Relaxed structures from a DFT study of Cl substituting for Al at the coincidence interface of NiAl(110) with O-terminated α-quartz SiO2(0001)

They can include metastable forms and reference structures, such as a clean host or a free molecule. Learned potentials proposed many of the starting structures, and made any amorphous part.

A periodic cell (Al92Ni92O96Si40), relaxed in r2SCAN with the first 54 atoms held:
320
Lattice="8.5906 0 0 0 20.2483 0 -0.2055 -1.1179 22.9978" pbc="T T T"
Al 0.323 1.729 0.011
Al 5.979 9.548 0.025
Al 0.394 13.598 -0.001
Ni 4.376 11.595 0.145
Ni 4.623 15.631 0.084
Ni 7.573 15.771 0.084
Al 6.074 5.73 0.183
Ni 1.766 19.882 0.2
Ni 4.412 19.917 0.238
Ni 7.407 20.069 0.189
Ni 7.306 3.6 0.286
Ni 2.131 4.267 0.263
Ni 1.568 7.398 0.301
Ni 7.726 11.599 0.334
Ni 4.506 3.777 0.377
Ni 7.671 7.635 0.387
Ni 3.167 9.546 0.438
Ni 1.755 11.624 0.533
O 2.204 10.683 20.132
Si 1.721 12.199 20.113
Si 6.151 -0.818 20.418
Si 1.805 7.101 20.401
Si 5.924 9.851 20.381
Si 6.051 14.707 20.443
Si 1.688 17.089 20.406
Si 5.831 4.633 20.533
Si 1.35 2.234 20.606
O 5.475 0.411 21.19
O 1.165 8.38 21.202
O 6.087 8.532 21.294
O 2.344 15.921 21.348
O 1.01 3.581 21.419
O 5.422 11.062 21.354
O 6.557 13.489 21.383
O 5.229 15.69 21.448
O 6.41 18.176 21.432
O 2.326 6.003 21.451
Al 2.36 9.73 21.535
O 0.728 17.831 21.503
O 6.87 3.853 21.569
O 1.46 12.817 21.64
O 1.416 0.973 21.668
O 4.889 5.296 21.715
Al -0.101 4.444 22.546
Al 3.287 5 22.596
Al 5.874 12.322 22.563
Al 5.809 16.915 22.613
Al 5.644 0.659 22.918
Al 0.334 8.46 22.94
Al 3.006 16.685 22.894
Al 0.069 16.781 22.876
Al 2.833 0.674 22.972
Al 2.891 12.56 22.989
Ni 1.487 14.754 22.977
Ni 4.707 13.738 1.803
Ni 4.661 17.792 1.841
Ni 7.37 17.825 1.762
Ni 7.429 13.746 1.917
Al 3.176 15.752 1.942
Ni 1.735 17.773 1.9
Ni 7.419 1.657 2.001
Al 0.362 3.665 2.031
Al 0.316 15.749 1.97
Al 6.061 15.768 1.984
Al 0.268 19.832 2.038
Ni 1.721 1.566 2.061
Ni 4.566 1.618 2.067
Ni 4.493 5.681 2.063
Ni 7.558 5.664 2.066
Al 3.198 7.746 2.058
Al 6.005 7.66 2.081
Ni 7.482 9.669 2.051
Al 6.052 11.721 2.078
Ni 1.74 13.719 2.088
Al 3.123 19.823 2.118
Al 5.999 19.872 2.054
Al 3.115 3.604 2.249
Al 6.002 3.675 2.201
Ni 1.766 5.711 2.18
Ni 4.719 9.727 2.195
Al 0.375 7.715 2.266
Ni 1.694 9.737 2.315
Al 0.276 11.729 2.331
Al 3.27 11.703 2.252
Ni 1.734 15.787 3.942
Al 0.257 17.791 3.905
Al 3.185 17.793 3.937
Al 3.194 13.774 4.029
Al 6.04 13.765 4.04
Ni 4.63 15.793 3.996
Ni 7.45 15.768 4.032
Al 6.038 17.802 3.961
Ni 7.453 19.834 4.048
Al 0.277 1.617 4.08
Al 3.14 1.601 4.126
Al 6.033 1.619 4.099
Ni 7.494 3.646 4.108
Al 0.318 5.667 4.141
Al 6.033 5.659 4.106
Ni 4.61 7.675 4.081
Ni 7.44 7.677 4.105
Al 0.302 13.771 4.121
Ni 1.679 19.836 4.061
Ni 4.604 19.822 4.053
Ni 1.683 3.635 4.174
Ni 4.589 3.636 4.165
Al 3.165 5.667 4.165
Ni 1.803 7.704 4.169
Al 0.29 9.724 4.218
Al 3.216 9.717 4.207
Al 6.068 9.716 4.157
Ni 4.67 11.729 4.229
Ni 1.777 11.734 4.251
Ni 7.421 11.767 4.273
Ni 1.695 17.846 5.863
Ni 4.516 13.811 5.985
Al 3.113 15.807 6.011
Ni 4.587 17.828 5.989
Ni 7.481 17.78 5.972
Ni 4.608 1.639 6.124
Ni 7.492 5.682 6.14
Al 0.312 7.712 6.149
Al 6.03 7.675 6.128
Al 6.034 15.74 6.112
Al 0.371 15.78 6.058
Al 0.276 19.836 6.091
Al 6.04 19.835 6.063
Al 3.136 19.852 6.053
Ni 1.675 1.612 6.167
Ni 7.478 1.615 6.16
Al 3.122 3.639 6.16
Al 6.067 3.635 6.167
Al 0.3 3.655 6.202
Ni 4.61 5.639 6.161
Ni 1.713 5.696 6.177
Al 3.202 7.696 6.157
Ni 1.749 9.75 6.227
Ni 4.66 9.723 6.217
Ni 7.446 9.722 6.159
Al 3.229 11.739 6.239
Ni 1.787 13.733 6.166
Ni 7.548 13.79 6.175
Al 0.298 11.746 6.276
Al 6.043 11.856 6.329
Al 3.058 17.835 7.92
Ni 5.865 13.887 7.994
Ni 4.434 15.881 7.994
Al 0.351 17.773 7.963
Al 6.039 17.782 7.967
Ni 4.561 19.817 8.015
Al 3.147 1.603 8.086
Al 6.045 1.554 8.131
Ni 4.543 3.622 8.129
Al 6.091 5.643 8.11
Al 3.152 5.657 8.141
Ni 1.775 7.709 8.127
Ni 7.455 7.696 8.104
Ni 7.639 15.717 8.075
Ni 7.472 19.815 8.122
Ni 1.695 -0.39 8.162
Al 0.276 1.603 8.217
Al 0.282 5.704 8.223
Ni 4.611 7.66 8.155
Al 3.199 9.693 8.189
Al 6.082 9.714 8.177
Al 0.28 9.75 8.181
Al 0.418 13.715 8.196
Al 3.357 13.74 8.203
Ni 1.72 3.642 8.279
Ni 7.543 3.628 8.251
Ni 1.851 11.748 8.283
Ni 4.643 11.672 8.345
Ni 1.809 15.692 8.334
Ni 7.308 11.862 8.541
Ni 5.989 15.927 9.786
Ni 4.497 17.819 9.75
Ni 7.479 17.874 9.8
Al 7.043 13.893 9.939
Ni 1.81 1.617 10.031
Ni 4.576 1.618 9.97
Ni 1.771 5.627 10.023
Ni 4.664 5.693 9.962
Ni 1.701 9.644 10.043
Ni 4.662 9.55 10.027
Ni 1.718 17.874 9.964
Ni 7.377 1.655 10.126
Al 5.97 3.611 10.065
Ni 7.404 5.566 10.149
Ni 0.321 7.594 10.069
Ni 7.493 9.543 10.066
Ni 1.895 13.61 10.12
Ni 5.915 19.753 10.145
Al 3.268 -0.416 10.238
Al 6.104 7.631 10.226
Al 0.147 -0.361 10.346
Al 0.351 11.672 10.35
Al 0.303 15.949 10.303
Al 3.125 7.631 10.437
Al 3.244 11.528 10.402
Al 3.353 15.81 10.376
Al 3.246 3.669 10.491
Al 0.39 3.587 10.625
Al 5.992 11.427 10.748
O 3.184 14.486 11.635
O 4.556 12.253 11.699
Al 5.971 17.513 11.65
O 7.653 11.368 11.766
O 0.22 15.35 11.975
Al 5.52 0.892 12.064
Al 0.927 8.048 12.215
Al 1.379 18.398 12.214
O 0.277 -0.426 12.293
O 3.641 4.123 12.263
O 0.645 4.182 12.325
Al 5.257 5.374 12.291
O 7.066 5.58 12.304
O 2.752 7.936 12.306
O 7.086 1.44 12.646
O 4.554 17.176 12.637
Si 3.947 13.47 12.672
O 2.812 19.195 12.817
O 7.205 17.333 12.869
O 0.468 9.436 13.126
O 4.439 1.694 13.158
Si 8.345 5.183 13.19
O 4.972 6.824 13.17
Si 8.156 10.739 13.227
Si 8.215 16.161 13.209
Si 8.258 0.648 13.382
Si 4.007 3.156 13.522
O 5.127 14.253 13.48
Si 3.992 18.371 13.518
Si 3.815 7.813 13.553
O 0.615 6.605 13.704
O 2.946 12.719 13.737
O 0.975 17.203 13.682
O 5.226 19.441 13.78
O 0.778 1.678 13.936
O 0.397 11.96 13.899
O 5.293 4.16 13.951
O 4.412 9.254 13.998
O 6.793 10.391 13.999
O 7.574 15.136 14.299
O 7.789 4.587 14.608
O 7.645 -0.181 14.651
O 2.915 3.082 14.703
Si 1.772 12.163 14.735
O 2.977 7.178 14.783
Si 6.102 14.572 14.754
Si 5.698 9.643 14.899
O 3.353 17.731 14.879
Si 6.159 -0.61 15.114
Si 1.813 17.332 15.14
Si 1.72 2.086 15.177
Si 6.313 4.388 15.232
Si 1.445 6.93 15.169
O 2.06 10.742 15.475
O 6.255 13.173 15.542
O 6.288 8.302 15.598
O 1.618 15.873 15.72
O 2.227 0.699 15.826
O 5.48 15.679 15.766
O 0.932 8.299 15.859
O 1.532 13.257 15.896
O 6.164 18.253 15.906
O 5.467 0.551 15.988
O 5.832 5.695 16.032
O 5.277 10.71 16.025
O 1.168 18.484 16.049
O 6.225 3.078 16.136
O 1.393 5.641 16.12
O 0.967 2.966 16.313
Si 1.546 9.649 16.57
Si 6.056 7.152 16.708
Si 5.728 12.124 16.655
Si 1.56 14.623 16.732
Si 1.722 -0.451 16.841
Si 5.773 16.935 16.751
Si 5.681 1.804 16.969
Si 1.235 4.352 17.097
O 4.396 12.658 17.385
O 2.827 9.24 17.455
O 0.364 10.257 17.492
O 4.263 2.185 17.647
O 7.393 7.049 17.619
O 4.767 7.485 17.609
O 0.204 14.718 17.605
O 2.888 14.751 17.638
O 4.433 17.178 17.635
O 3 -0.844 17.729
O 0.48 0.091 17.699
O 6.922 11.928 17.703
O 7.075 16.687 17.677
O 2.58 4.207 18.019
O -0.112 4.623 17.963
O 6.773 1.417 18.07
Si 3.847 13.736 18.443
Si 3.87 8.535 18.454
Si 8.053 11.132 18.519
Si 8.153 15.871 18.546
Si 3.884 18.37 18.595
Si 3.607 3.165 18.749
Si 7.957 5.979 18.688
Si 8.056 0.743 18.759
O 0.814 16.743 19.086
O 4.821 9.603 19.199
O 0.368 12.276 19.24
O 5.12 14.412 19.155
O 5.212 19.066 19.155
O 0.657 6.569 19.424
O 0.195 1.95 19.535
O 4.851 3.887 19.503
O 3.061 7.685 19.573
O 7.335 10.206 19.634
O 2.927 13.099 19.581
O 6.747 5.652 19.703
O 7.596 -0.403 19.791
O 2.775 2.325 19.846
O 2.964 17.907 19.835
O 7.423 15.328 19.866

A periodic cell (Al91ClNi92O96Si40), relaxed in r2SCAN with the first 54 atoms held:
320
Lattice="8.5906 0 0 0 20.2483 0 -0.2055 -1.1179 22.9978" pbc="T T T"
Al 0.323 1.729 0.011
Al 5.979 9.548 0.025
Al 0.394 13.598 -0.001
Ni 4.376 11.595 0.145
Ni 4.623 15.631 0.084
Ni 7.573 15.771 0.084
Al 6.074 5.73 0.183
Ni 1.766 19.882 0.2
Ni 4.412 19.917 0.238
Ni 7.407 20.069 0.189
Ni 7.306 3.6 0.286
Ni 2.131 4.267 0.263
Ni 1.568 7.398 0.301
Ni 7.726 11.599 0.334
Ni 4.506 3.777 0.377
Ni 7.671 7.635 0.387
Ni 3.167 9.546 0.438
Ni 1.755 11.624 0.533
O 2.204 10.683 20.132
Si 1.721 12.199 20.113
Si 6.151 -0.818 20.418
Si 1.805 7.101 20.401
Si 5.924 9.851 20.381
Si 6.051 14.707 20.443
Si 1.688 17.089 20.406
Si 5.831 4.633 20.533
Si 1.35 2.234 20.606
O 5.475 0.411 21.19
O 1.165 8.38 21.202
O 6.087 8.532 21.294
O 2.344 15.921 21.348
O 1.01 3.581 21.419
O 5.422 11.062 21.354
O 6.557 13.489 21.383
O 5.229 15.69 21.448
O 6.41 18.176 21.432
O 2.326 6.003 21.451
Al 2.36 9.73 21.535
O 0.728 17.831 21.503
O 6.87 3.853 21.569
O 1.46 12.817 21.64
O 1.416 0.973 21.668
O 4.889 5.296 21.715
Al -0.101 4.444 22.546
Al 3.287 5 22.596
Al 5.874 12.322 22.563
Al 5.809 16.915 22.613
Al 5.644 0.659 22.918
Al 0.334 8.46 22.94
Al 3.006 16.685 22.894
Al 0.069 16.781 22.876
Al 2.833 0.674 22.972
Al 2.891 12.56 22.989
Ni 1.487 14.754 22.977
Ni 4.696 13.733 1.82
Ni 4.659 17.792 1.837
Ni 7.373 17.812 1.772
Ni 7.422 13.738 1.912
Al 3.172 15.746 1.94
Ni 1.735 17.769 1.906
Ni 7.423 1.651 2.008
Al 0.361 3.655 2.034
Al 0.326 15.737 1.968
Al 6.055 15.763 1.973
Al 0.267 19.819 2.048
Ni 1.719 1.557 2.063
Ni 4.564 1.608 2.076
Ni 4.494 5.673 2.073
Ni 7.552 5.65 2.071
Al 6.006 7.646 2.085
Al 3.193 7.734 2.059
Ni 7.477 9.66 2.056
Al 6.043 11.71 2.061
Ni 1.754 13.705 2.093
Al 3.123 19.813 2.124
Al 6.002 19.864 2.062
Al 5.998 3.66 2.203
Ni 1.763 5.7 2.189
Ni 4.722 9.706 2.182
Al 3.269 11.685 2.244
Al 3.114 3.593 2.251
Al 0.368 7.694 2.269
Ni 1.683 9.72 2.309
Al 0.279 11.717 2.314
Al 0.267 17.768 3.925
Al 3.182 17.771 3.944
Al 6.024 13.75 4.036
Ni 1.748 15.74 3.956
Ni 4.62 15.776 3.977
Ni 7.447 15.756 3.997
Al 6.035 17.791 3.963
Al 0.278 1.589 4.093
Al 3.136 1.579 4.137
Al 6.031 1.594 4.112
Ni 7.492 3.615 4.111
Al 6.026 5.632 4.113
Ni 7.435 7.638 4.109
Ni 4.604 7.652 4.087
Al 6.065 9.682 4.149
Al 3.225 13.746 4.063
Al 0.283 13.75 4.093
Ni 1.684 19.804 4.08
Ni 4.598 19.805 4.066
Ni 7.455 19.81 4.07
Ni 1.679 3.606 4.173
Ni 4.583 3.61 4.171
Al 0.316 5.642 4.154
Al 3.154 5.644 4.175
Ni 1.787 7.691 4.182
Al 0.272 9.699 4.21
Al 3.209 9.694 4.188
Ni 1.774 11.718 4.224
Ni 4.661 11.71 4.209
Ni 7.407 11.743 4.21
Ni 1.722 17.788 5.898
Al 0.346 15.75 6.03
Al 3.143 15.756 6.027
Al 6.023 15.764 6.049
Ni 4.574 17.803 6
Ni 7.478 17.763 5.992
Ni 4.598 1.615 6.14
Ni 7.479 5.648 6.143
Al 6.021 7.642 6.138
Ni 1.767 13.718 6.097
Ni 4.612 13.747 6.147
Al 0.291 19.809 6.116
Al 3.133 19.826 6.083
Al 6.028 19.813 6.085
Ni 1.676 1.588 6.18
Ni 7.478 1.583 6.176
Al 0.297 3.631 6.213
Al 3.112 3.616 6.173
Al 6.063 3.604 6.177
Ni 4.596 5.599 6.162
Ni 1.712 5.687 6.208
Al 0.295 7.684 6.169
Al 3.19 7.668 6.167
Ni 1.73 9.71 6.19
Ni 4.642 9.67 6.182
Ni 7.439 9.692 6.175
Al 0.28 11.72 6.213
Al 3.209 11.714 6.209
Al 6.04 11.738 6.244
Ni 7.443 13.753 6.152
Ni 4.476 15.778 8.036
Ni 7.584 15.769 8.014
Al 0.356 17.779 7.958
Al 3.088 17.8 7.955
Al 6.021 17.761 7.983
Al 6.03 1.528 8.146
Al 3.146 1.583 8.107
Ni 4.537 3.602 8.146
Al 6.08 5.624 8.112
Ni 7.412 7.699 8.138
Al 3.212 9.723 8.147
Al 0.356 13.737 8.092
Ni 4.544 19.785 8.063
Ni 7.464 19.791 8.135
Al 0.28 1.576 8.237
Al 3.14 5.634 8.171
Al 0.264 5.694 8.225
Ni 4.585 7.645 8.171
Ni 1.785 7.713 8.167
Al 0.251 9.697 8.194
Al 6.036 9.7 8.182
Ni 1.735 11.697 8.177
Ni 4.652 11.716 8.245
Al 3.186 13.693 8.18
Al 5.956 13.832 8.249
Ni 1.786 15.735 8.233
Ni 1.724 19.835 8.228
Ni 1.708 3.625 8.308
Ni 7.539 3.605 8.266
Ni 7.395 11.77 8.352
Ni 6.091 15.831 9.843
Ni 4.525 17.721 9.776
Ni 7.489 17.822 9.796
Ni 7.552 13.812 9.927
Ni 4.558 1.563 9.999
Ni 4.678 5.664 9.967
Ni 1.762 9.547 9.958
Ni 4.651 9.637 10.036
Ni 1.68 13.807 10.018
Ni 1.694 17.795 9.958
Ni 1.834 1.567 10.056
Ni 7.359 1.615 10.127
Al 5.965 3.575 10.079
Ni 1.713 5.617 10.05
Ni 0.272 7.594 10.062
Ni 7.387 9.614 10.12
Ni 7.394 5.562 10.159
Al 6.067 7.652 10.224
Ni 5.915 19.705 10.175
Al 0.132 -0.397 10.344
Al 0.313 11.768 10.311
Al 0.255 15.867 10.339
Al 3.155 7.573 10.412
Al 3.345 15.721 10.376
Al 3.237 3.65 10.499
Al 3.298 19.731 10.453
Al 0.378 3.54 10.619
Al 6.01 11.769 10.638
Cl 2.239 11.1 11.425
O 7.72 11.155 11.629
O 3.278 14.432 11.626
Al 6.026 17.522 11.66
O 5.044 12.433 11.921
O 0.186 15.353 12.047
Al 5.542 0.87 12.1
Al 0.942 7.936 12.216
Al 1.367 18.363 12.185
O 0.32 -0.428 12.311
O 0.641 4.134 12.32
O 3.632 4.133 12.268
Al 5.275 5.371 12.291
O 7.082 5.561 12.311
O 2.78 7.925 12.268
O 2.917 19.22 12.533
O 7.107 1.435 12.661
Si 4.094 13.482 12.694
O 4.611 17.195 12.654
O 7.235 17.394 12.908
O 0.414 9.29 13.132
O 4.446 1.713 13.15
Si 8.358 5.144 13.19
O 4.998 6.833 13.153
Si 8.194 10.658 13.164
Si 8.21 16.198 13.265
Si 8.283 0.647 13.39
Si 4.031 18.441 13.429
Si 4.009 3.169 13.524
Si 3.839 7.824 13.527
O 5.08 14.444 13.594
O 0.654 6.557 13.691
O 0.999 17.252 13.687
O 5.25 19.521 13.73
O 0.455 11.895 13.794
O 3.045 12.724 13.75
O 0.798 1.683 13.939
O 5.297 4.172 13.952
O 4.435 9.265 13.956
O 6.826 10.409 13.969
O 7.581 15.228 14.402
O 7.801 4.567 14.614
O 7.665 -0.18 14.661
O 2.929 3.083 14.715
Si 1.809 12.17 14.665
O 2.995 7.19 14.755
Si 6.101 14.636 14.825
O 3.31 17.94 14.794
Si 5.719 9.674 14.86
Si 6.164 -0.58 15.102
Si 1.839 17.38 15.137
Si 1.731 2.091 15.187
Si 6.318 4.405 15.234
Si 1.47 6.932 15.162
O 2.059 10.762 15.466
O 6.292 8.334 15.588
O 6.275 13.207 15.556
O 1.753 15.9 15.676
O 2.221 0.689 15.821
O 1.488 13.288 15.801
O 0.953 8.297 15.851
O 5.491 15.696 15.889
O 6.121 18.279 15.881
O 5.474 0.585 15.97
O 5.85 5.727 16.011
O 5.284 10.74 15.981
O 1.423 5.644 16.114
O 1.17 18.468 16.106
O 6.216 3.108 16.157
O 0.98 2.969 16.323
Si 1.553 9.664 16.554
Si 5.736 12.138 16.641
Si 6.062 7.184 16.695
Si 1.561 14.636 16.667
Si 5.765 16.994 16.799
Si 1.704 -0.435 16.86
Si 5.671 1.826 16.972
Si 1.241 4.364 17.098
O 2.833 9.256 17.446
O 4.405 12.656 17.388
O 0.367 10.251 17.489
O 0.18 14.809 17.5
O 4.245 2.195 17.639
O 7.391 7.072 17.621
O 4.767 7.497 17.596
O 2.853 14.711 17.632
O 4.393 17.235 17.633
O 0.445 0.122 17.678
O 6.923 11.918 17.695
O 7.066 16.805 17.742
O 2.97 -0.787 17.78
O -0.116 4.643 17.945
O 2.575 4.22 18.035
O 6.747 1.432 18.085
Si 3.867 8.542 18.446
Si 3.841 13.729 18.441
Si 8.056 11.13 18.512
Si 8.148 15.901 18.526
Si 3.86 18.411 18.616
Si 7.951 5.992 18.683
Si 8.037 0.759 18.762
Si 3.601 3.17 18.752
O 0.825 16.735 19.088
O 4.819 9.601 19.202
O 0.374 12.28 19.229
O 5.101 14.425 19.162
O 5.206 19.086 19.157
O 0.649 6.567 19.433
O 0.189 1.957 19.538
O 4.85 3.881 19.508
O 3.054 7.684 19.56
O 7.336 10.21 19.635
O 2.938 13.091 19.593
O 6.741 5.65 19.695
O 7.594 -0.399 19.788
O 2.772 2.32 19.844
O 7.425 15.299 19.828
O 2.958 17.929 19.858

A slab (Al91ClNi92O96Si40, net moment 1.6 μB), relaxed in r2SCAN with the first 54 atoms held:
320
Lattice="8.5906 0 0 0 20.2483 0 0 0 36.5" pbc="T T F"
Si 1.721 12.199 15.049
O 2.204 10.683 15.067
Si 1.805 7.101 15.336
Si 5.924 9.851 15.316
Si 1.688 17.089 15.341
Si 6.051 14.707 15.378
Si 6.151 19.43 15.353
Si 1.35 2.234 15.541
Si 5.831 4.633 15.468
O 5.475 0.411 16.125
O 1.165 8.38 16.137
O 6.087 8.532 16.229
O 5.422 11.062 16.289
O 6.557 13.489 16.318
O 2.344 15.921 16.283
O 1.01 3.581 16.354
O 2.326 6.003 16.386
O 5.229 15.69 16.383
O 0.728 17.831 16.438
O 6.41 18.176 16.367
O 6.87 3.853 16.504
Al 2.36 9.73 16.47
O 1.416 0.973 16.603
O 4.889 5.296 16.65
O 1.46 12.817 16.575
Al 8.49 4.444 17.481
Al 3.287 5 17.531
Al 5.874 12.322 17.498
Al 5.809 16.915 17.548
Al 3.006 16.685 17.829
Al 0.069 16.781 17.811
Al 0.117 0.612 17.944
Al 2.833 0.674 17.907
Al 5.644 0.659 17.853
Al 0.334 8.46 17.875
Al 0.188 12.48 17.932
Al 2.891 12.56 17.924
Ni 1.487 14.754 17.912
Al 5.774 8.43 17.958
Ni 4.417 14.513 18.017
Ni 7.367 14.653 18.017
Al 5.869 4.613 18.116
Ni 4.17 10.477 18.078
Ni 1.561 18.764 18.133
Ni 7.201 18.951 18.122
Ni 7.101 2.482 18.219
Ni 1.925 3.15 18.195
Ni 1.363 6.28 18.234
Ni 4.206 18.799 18.171
Ni 4.3 2.659 18.31
Ni 7.466 6.517 18.319
Ni 7.521 10.481 18.267
Ni 2.962 8.428 18.371
Ni 1.549 10.507 18.466
O 3.62 18.619 6.503
O 4.514 12.818 6.594
O 8.093 16.005 6.605
O 0.291 10.148 6.721
O 0.008 0.394 6.843
O 4.613 2.854 6.846
O 8.557 5.292 6.849
O 4.348 7.27 6.87
O 5.251 11.876 7.678
O 0.922 4.362 7.765
O 5.014 16.925 7.786
O 0.911 19.725 7.816
O 5.273 1.83 7.907
O 0.965 9.303 7.919
Si 7.527 16.323 8.049
Si 3.849 18.122 8.016
O 5.217 6.63 8.068
Si 4.05 12.869 8.143
Si 8.335 10.337 8.232
O 6.293 17.476 8.169
Si 8.287 0.369 8.429
Si 4.067 2.82 8.366
Si 8.296 5.2 8.44
Si 3.971 7.627 8.402
O 2.628 12.287 8.579
O 6.916 9.771 8.678
O 6.961 14.955 8.742
O 2.58 17.402 8.698
O 2.621 2.28 8.757
O 7.056 4.423 9.072
O 2.669 7.04 9.105
O 4.365 9.041 9.066
O 0.115 11.643 9.105
O 4.423 14.099 9.108
O 8.554 17.044 9.089
O 4.403 19.228 9.07
O 7.016 19.92 9.058
O 0.129 1.601 9.385
O 4.447 3.98 9.424
O 0.093 6.423 9.421
Si 5.734 9.574 9.749
Si 1.529 12.128 9.747
Si 5.807 14.618 9.796
Si 1.383 17.335 9.763
Si 5.695 19.638 9.929
Si 1.565 2.074 9.953
Si 5.846 4.387 10.13
Si 1.427 6.998 10.13
O 5.403 10.953 10.512
O 1.347 13.518 10.525
O 1.287 18.724 10.611
O 5.352 0.792 10.682
O 1.101 8.476 10.688
O 5.47 15.913 10.691
O 1.328 3.46 10.763
O 5.669 5.838 10.815
O 6.233 8.461 10.814
O 2.007 10.986 10.79
O 6.307 13.432 10.78
O 1.713 16.149 10.814
O 2.147 0.958 10.962
O 6 18.515 11.057
O 6.157 3.275 11.268
O 1.823 5.999 11.356
Si 1.655 9.666 11.635
Si 5.829 12.111 11.555
Si 1.588 14.736 11.551
Si 6.063 7.13 11.69
Si 5.788 17.074 11.746
Si 1.777 19.813 11.688
Si 5.725 1.824 11.849
Si 1.515 4.524 11.953
O 3.014 9.156 12.33
O 2.977 14.537 12.372
O 7.461 6.893 12.469
O 7.064 11.631 12.46
O 4.531 12.422 12.476
O 0.285 14.746 12.534
O 3.07 19.316 12.513
O 7.151 16.768 12.577
O 4.381 2.007 12.742
O 0.518 10.003 12.728
O 4.487 17.106 12.73
O 0.58 20.117 12.729
O 6.928 1.28 12.767
O 0.124 4.592 12.814
O 4.872 7.338 12.763
O 2.748 4.113 12.926
Si 3.886 13.626 13.338
Si 3.948 8.472 13.431
Si 8.174 15.881 13.443
Si 8.122 11.023 13.493
Si 3.876 18.369 13.533
Si 8.121 0.66 13.641
Si 8.047 5.869 13.561
Si 3.682 3.058 13.72
O 0.822 16.733 14.042
O 4.851 9.607 14.132
O 5.101 14.361 14.114
O 5.176 19.108 14.118
O 0.358 12.251 14.18
O 0.23 1.9 14.435
O 0.664 6.548 14.374
O 4.873 3.827 14.5
O 2.901 13.115 14.5
O 6.825 5.527 14.576
O 3.068 7.731 14.569
O 7.354 10.218 14.66
O 7.587 19.859 14.744
O 2.796 2.309 14.84
O 7.402 15.331 14.754
O 2.925 17.975 14.787
Ni 7.176 16.691 19.721
Ni 4.48 12.615 19.768
Ni 7.213 12.615 19.826
Ni 1.525 16.65 19.847
Ni 4.454 16.679 19.779
Ni 7.222 0.533 19.931
Al 0.121 14.619 19.902
Al 2.964 14.635 19.871
Al 5.852 14.644 19.899
Ni 1.516 0.436 19.986
Ni 4.36 0.493 19.996
Al 0.158 2.539 19.961
Ni 7.34 4.529 20.021
Ni 4.3 4.554 20.016
Al 5.811 6.528 20.04
Al 2.99 6.611 20.007
Ni 7.273 8.545 19.998
Al 5.836 10.587 19.98
Ni 1.552 12.588 20.021
Al 0.064 18.698 19.985
Al 5.8 18.743 19.989
Al 5.795 2.544 20.13
Ni 1.557 4.577 20.14
Ni 4.518 8.578 20.129
Al 2.918 18.689 20.056
Al 2.913 2.478 20.176
Al 0.158 6.569 20.218
Ni 1.48 8.592 20.247
Al 0.075 10.594 20.237
Al 3.062 10.556 20.168
Ni 1.545 14.631 21.887
Ni 7.242 14.643 21.919
Ni 4.416 14.657 21.892
Al 0.068 16.653 21.896
Al 2.975 16.653 21.901
Al 5.835 16.67 21.908
Al 0.077 0.472 22.003
Al 2.946 0.457 22.049
Al 5.823 0.473 22.024
Ni 7.284 2.496 22.03
Al 0.077 12.636 22.012
Al 3.021 12.631 21.992
Al 5.821 12.635 21.953
Ni 1.487 18.681 22.015
Ni 4.405 18.672 21.992
Ni 7.244 18.687 22.005
Ni 1.485 2.495 22.088
Ni 4.386 2.495 22.09
Al 0.107 4.526 22.115
Al 2.961 4.529 22.122
Al 5.829 4.518 22.069
Ni 4.408 6.535 22.054
Ni 7.232 6.521 22.093
Ni 1.588 6.557 22.143
Al 3.003 8.568 22.133
Al 5.864 8.559 22.107
Ni 1.571 10.603 22.134
Ni 4.459 10.598 22.107
Ni 7.2 10.623 22.106
Al 0.072 8.571 22.156
Al 0.104 14.641 23.946
Al 2.97 14.645 23.942
Ni 1.535 16.662 23.904
Ni 1.507 0.49 24.045
Ni 1.562 12.611 24.019
Ni 7.218 12.628 24.041
Al 5.819 14.656 23.956
Ni 4.403 16.683 23.968
Ni 7.236 16.667 23.991
Al 0.092 18.697 24.018
Al 2.948 18.7 24.003
Al 5.821 18.692 24.029
Ni 4.408 0.477 24.057
Ni 7.246 0.474 24.053
Al 0.085 2.514 24.102
Al 2.953 2.502 24.094
Al 5.839 2.493 24.096
Ni 4.41 4.5 24.12
Ni 7.257 4.529 24.144
Al 3.012 6.545 24.149
Al 5.821 6.536 24.142
Al 0.088 6.55 24.13
Ni 4.429 8.563 24.136
Al 0.093 10.602 24.095
Al 2.989 10.598 24.101
Al 5.838 10.608 24.126
Ni 4.421 12.619 24.089
Ni 1.528 4.548 24.168
Ni 1.535 8.578 24.152
Ni 7.256 8.566 24.16
Ni 4.355 14.687 25.947
Ni 7.282 14.675 25.945
Al 0.176 16.66 25.923
Al 0.095 12.634 25.989
Ni 1.546 14.623 25.97
Al 2.912 16.675 25.958
Ni 4.325 18.692 26.002
Ni 7.301 18.661 26.021
Al 5.83 0.402 26.104
Al 0.103 0.483 26.057
Al 2.949 0.483 26.051
Ni 1.531 2.507 26.095
Ni 4.4 2.486 26.116
Ni 7.251 2.499 26.12
Al 5.82 4.534 26.149
Ni 1.569 6.564 26.088
Al 2.987 8.594 26.123
Al 5.822 8.606 26.143
Ni 1.531 10.607 26.096
Ni 4.404 10.616 26.092
Ni 7.269 10.616 26.11
Al 2.997 12.627 26.102
Al 5.785 16.668 26.082
Ni 1.532 18.716 26.052
Al 2.985 4.522 26.167
Al 0.091 4.553 26.203
Ni 4.416 6.572 26.248
Ni 7.226 6.565 26.165
Al 0.11 8.556 26.179
Al 5.779 12.71 26.203
Ni 7.454 16.664 27.847
Ni 7.349 12.627 27.939
Ni 1.485 12.656 27.919
Ni 4.188 16.596 27.941
Ni 5.787 18.54 27.948
Ni 1.557 0.457 27.981
Ni 4.35 0.467 28.034
Ni 7.293 0.496 28.033
Ni 5.869 14.762 27.953
Ni 1.49 16.684 28.029
Al 5.814 2.425 28.133
Ni 7.228 4.449 28.104
Ni 1.565 4.488 28.075
Ni 4.391 4.509 28.112
Ni 0.153 6.499 28.073
Ni 1.588 8.674 28.081
Ni 4.377 8.672 28.068
Ni 7.253 8.675 28.088
Al 0.074 14.603 28.056
Al 2.991 14.58 28.073
Al 0.068 18.767 28.098
Al 0.129 2.473 28.202
Al 2.953 2.481 28.222
Al 2.839 6.596 28.224
Al 0.121 10.678 28.219
Al 2.962 10.704 28.163
Al 5.844 10.662 28.16
Al 3.019 18.681 28.162
Al 5.915 6.715 28.264
Al 5.864 16.743 29.572
Al 5.852 19.955 29.708
Al 0.138 8.018 29.773
Al 8.582 16.684 29.948
Cl 5.826 5.173 29.978
